Relaxed structures: Fm-3m Mg2Si(110) on R-3m KPrO2(10-14)

3 cells of Mg2Si(110) on 3 of KPrO2(10-14), with [1-1-2] along [20-2-1]; the film is strained by −0.1% and −3.1% in the plane and +0.9% along its normal. The learned potential PET-MAD placed the film on the substrate, for up to three pairs of terminations. DFT then relaxed up to 6 Å on each side of the interface, with the rest of the substrate held and the rest of the film rigid, and the same atoms of each slab alone.

The interface (21 K, 60 Mg, 42 O, 21 Pr and 30 Si atoms), relaxed in r2SCAN+rVV10:
174
Lattice="0 7.5 0 -10.9412 0 0 0 0 53.76" pbc="T T F"
K -10.937 4.317 7.183
K -7.289 4.317 7.183
K -3.642 4.317 7.183
O -9.12 6.493 7.294
O -5.473 6.493 7.294
O -1.826 6.493 7.294
Pr -7.297 0.465 7.36
Pr -3.65 0.465 7.36
Pr -0.003 0.465 7.36
O -9.119 2.133 7.549
O -5.472 2.133 7.549
O -1.825 2.133 7.549
O -7.293 0.746 9.711
O -3.646 0.746 9.711
O 0.001 0.746 9.711
Pr -9.121 2.377 9.918
Pr -5.474 2.377 9.918
Pr -1.827 2.377 9.918
K -9.115 6.088 9.974
K -5.468 6.088 9.974
K -1.821 6.088 9.974
O -7.295 3.954 10.16
O -3.647 3.954 10.16
O 0 3.954 10.16
O -9.118 2.56 12.413
O -5.471 2.56 12.413
O -1.824 2.56 12.413
K -7.294 0.406 12.602
K -3.647 0.406 12.602
K 0 0.406 12.602
Pr -7.294 4.156 12.602
Pr -3.647 4.156 12.602
Pr 0 4.156 12.602
O -9.118 5.753 12.791
O -5.471 5.753 12.791
O -1.824 5.753 12.791
O -7.294 4.333 15.026
O -3.647 4.333 15.026
O 0 4.333 15.026
K -9.118 2.18 15.215
K -5.471 2.18 15.215
K -1.824 2.18 15.215
Pr -9.118 5.93 15.215
Pr -5.471 5.93 15.215
Pr -1.824 5.93 15.215
O -7.294 0.026 15.404
O -3.647 0.026 15.404
O 0 0.026 15.404
O -9.118 6.107 17.64
O -5.471 6.107 17.64
O -1.824 6.107 17.64
Pr -7.294 0.203 17.829
Pr -3.647 0.203 17.829
Pr 0 0.203 17.829
K -7.294 3.953 17.829
K -3.647 3.953 17.829
K 0 3.953 17.829
O -9.118 1.8 18.018
O -5.471 1.8 18.018
O -1.824 1.8 18.018
O -10.924 0.402 20.244
O -7.315 0.347 20.268
O -3.65 0.364 20.265
K -5.441 5.71 20.376
K -1.849 5.679 20.386
Pr -1.81 1.941 20.474
Pr -9.122 1.998 20.465
Pr -5.49 1.966 20.491
K -9.134 5.783 20.523
O -10.939 3.602 20.7
O -3.687 3.506 20.777
O -7.293 3.675 20.841
O -5.569 2.058 22.785
O -9.126 2.178 22.78
O -1.994 5.116 22.824
O -1.735 2.057 22.912
Pr -0.089 3.854 23.072
Pr -3.565 3.462 23.207
K -3.392 7.361 23.152
K -7.318 0.075 23.282
Pr -7.378 3.574 23.26
K -10.816 0.176 23.578
O -9.095 5.317 23.733
O -5.295 4.189 24.762
Mg -9.427 5.213 25.732
Mg -5.84 2.849 26.126
Si -1.409 5.205 26.069
Mg -4.356 5.28 26.096
Si -4.982 0.326 26.234
Si -8.686 2.65 26.173
Mg -2.42 0.061 26.578
Mg -7.534 0.424 26.645
Mg -0.329 2.911 26.605
Mg -7.77 3.892 28.43
Mg -2.368 4.065 28.437
Mg -0.375 6.329 28.391
Si -8.64 6.402 28.419
Mg -4.16 1.513 28.536
Si -1.369 1.458 28.531
Si -5.04 3.993 28.498
Mg -9.583 1.42 28.56
Mg -5.848 6.478 28.551
Mg -9.569 5.225 30.747
Si -1.358 5.22 30.743
Mg -7.72 0.201 30.756
Si -5.006 0.233 30.792
Mg -2.277 0.214 30.765
Si -8.666 2.709 30.765
Mg -0.456 2.722 30.774
Mg -5.949 2.755 30.763
Mg -4.091 5.203 30.772
Mg -9.575 1.48 33.017
Mg -4.095 1.455 33.016
Si -1.365 1.468 33.016
Mg -7.742 3.955 33.016
Si -5.012 3.968 33.016
Mg -2.281 3.98 33.017
Si -8.659 6.468 33.016
Mg -5.928 6.48 33.017
Mg -0.448 6.455 33.016
Mg -7.742 0.205 35.272
Si -5.012 0.218 35.272
Mg -2.281 0.23 35.273
Si -8.659 2.718 35.272
Mg -5.928 2.73 35.273
Mg -0.448 2.705 35.272
Mg -9.575 5.23 35.273
Mg -4.095 5.205 35.272
Si -1.365 5.218 35.272
Mg -9.575 1.48 37.528
Mg -4.095 1.455 37.527
Si -1.365 1.468 37.527
Mg -7.742 3.955 37.527
Si -5.012 3.968 37.527
Mg -2.281 3.98 37.528
Si -8.659 6.468 37.527
Mg -5.928 6.48 37.528
Mg -0.448 6.455 37.527
Mg -7.742 0.205 39.783
Si -5.012 0.218 39.783
Mg -2.281 0.23 39.784
Si -8.659 2.718 39.783
Mg -5.928 2.73 39.784
Mg -0.448 2.705 39.783
Mg -9.575 5.23 39.784
Mg -4.095 5.205 39.783
Si -1.365 5.218 39.783
Mg -9.575 1.48 42.039
Mg -4.095 1.455 42.038
Si -1.365 1.468 42.038
Mg -7.742 3.955 42.038
Si -5.012 3.968 42.038
Mg -2.281 3.98 42.039
Si -8.659 6.468 42.038
Mg -5.928 6.48 42.039
Mg -0.448 6.455 42.038
Mg -7.76 0.187 44.31
Si -5.011 0.22 44.32
Mg -2.262 0.248 44.311
Si -8.658 2.72 44.32
Mg -5.909 2.748 44.311
Mg -0.466 2.687 44.31
Mg -9.556 5.248 44.311
Mg -4.113 5.187 44.31
Si -1.364 5.22 44.32
Mg -9.654 1.399 46.454
Mg -4.02 1.533 46.453
Mg -2.36 3.899 46.454
Mg -7.667 4.033 46.453
Mg -6.007 6.399 46.454
Mg -0.373 6.533 46.453
Si -1.366 1.466 46.581
Si -5.013 3.965 46.581
Si -8.66 6.465 46.581

The strained slab of Fm-3m Mg2Si(110) alone (60 Mg and 30 Si atoms), relaxed in r2SCAN+rVV10:
90
Lattice="0 7.5 0 -10.9412 0 0 0 0 33.6" pbc="T T F"
Si -5.026 0.236 6.616
Si -8.673 2.736 6.616
Si -1.379 5.236 6.616
Mg -2.374 0.167 6.732
Mg -7.679 0.305 6.732
Mg -6.021 2.667 6.731
Mg -0.384 2.805 6.731
Mg -9.668 5.167 6.732
Mg -4.031 5.305 6.732
Mg -9.572 1.517 8.895
Mg -4.127 1.454 8.895
Si -1.379 1.486 8.864
Mg -7.774 3.954 8.895
Si -5.026 3.986 8.864
Mg -2.278 4.017 8.895
Si -8.673 6.486 8.864
Mg -5.925 6.517 8.895
Mg -0.48 6.454 8.895
Mg -7.749 0.227 11.156
Si -5.027 0.235 11.169
Mg -2.305 0.243 11.155
Si -8.674 2.735 11.169
Mg -5.952 2.743 11.155
Mg -0.455 2.727 11.156
Mg -9.599 5.243 11.155
Mg -4.102 5.227 11.156
Si -1.38 5.235 11.169
Mg -9.591 1.497 13.406
Mg -4.111 1.472 13.405
Si -1.381 1.485 13.405
Mg -7.758 3.972 13.405
Si -5.028 3.985 13.405
Mg -2.297 3.997 13.406
Si -8.675 6.485 13.405
Mg -5.944 6.497 13.406
Mg -0.464 6.472 13.405
Mg -7.758 0.222 15.66
Si -5.028 0.235 15.661
Mg -2.297 0.247 15.661
Si -8.675 2.735 15.661
Mg -5.944 2.747 15.661
Mg -0.464 2.722 15.66
Mg -9.591 5.247 15.661
Mg -4.111 5.222 15.66
Si -1.381 5.235 15.661
Mg -9.591 1.497 17.917
Mg -4.111 1.472 17.916
Si -1.381 1.485 17.916
Mg -7.758 3.972 17.916
Si -5.028 3.985 17.916
Mg -2.297 3.997 17.917
Si -8.675 6.485 17.916
Mg -5.944 6.497 17.917
Mg -0.464 6.472 17.916
Mg -7.758 0.222 20.172
Si -5.028 0.235 20.172
Mg -2.297 0.247 20.173
Si -8.675 2.735 20.172
Mg -5.944 2.747 20.173
Mg -0.464 2.722 20.172
Mg -9.591 5.247 20.173
Mg -4.111 5.222 20.172
Si -1.381 5.235 20.172
Mg -9.591 1.497 22.428
Mg -4.111 1.472 22.427
Si -1.381 1.485 22.427
Mg -7.758 3.972 22.427
Si -5.028 3.985 22.427
Mg -2.297 3.997 22.428
Si -8.675 6.485 22.427
Mg -5.944 6.497 22.428
Mg -0.464 6.472 22.427
Mg -7.776 0.204 24.699
Si -5.027 0.237 24.709
Mg -2.278 0.265 24.7
Si -8.674 2.737 24.709
Mg -0.482 2.704 24.699
Mg -5.925 2.765 24.7
Mg -4.129 5.204 24.699
Si -1.38 5.237 24.709
Mg -9.572 5.265 24.7
Mg -9.67 1.416 26.843
Mg -4.036 1.55 26.842
Mg -2.376 3.916 26.843
Mg -7.683 4.05 26.842
Mg -6.023 6.416 26.843
Mg -0.389 6.55 26.842
Si -1.382 1.482 26.97
Si -5.029 3.983 26.97
Si -8.676 6.482 26.97
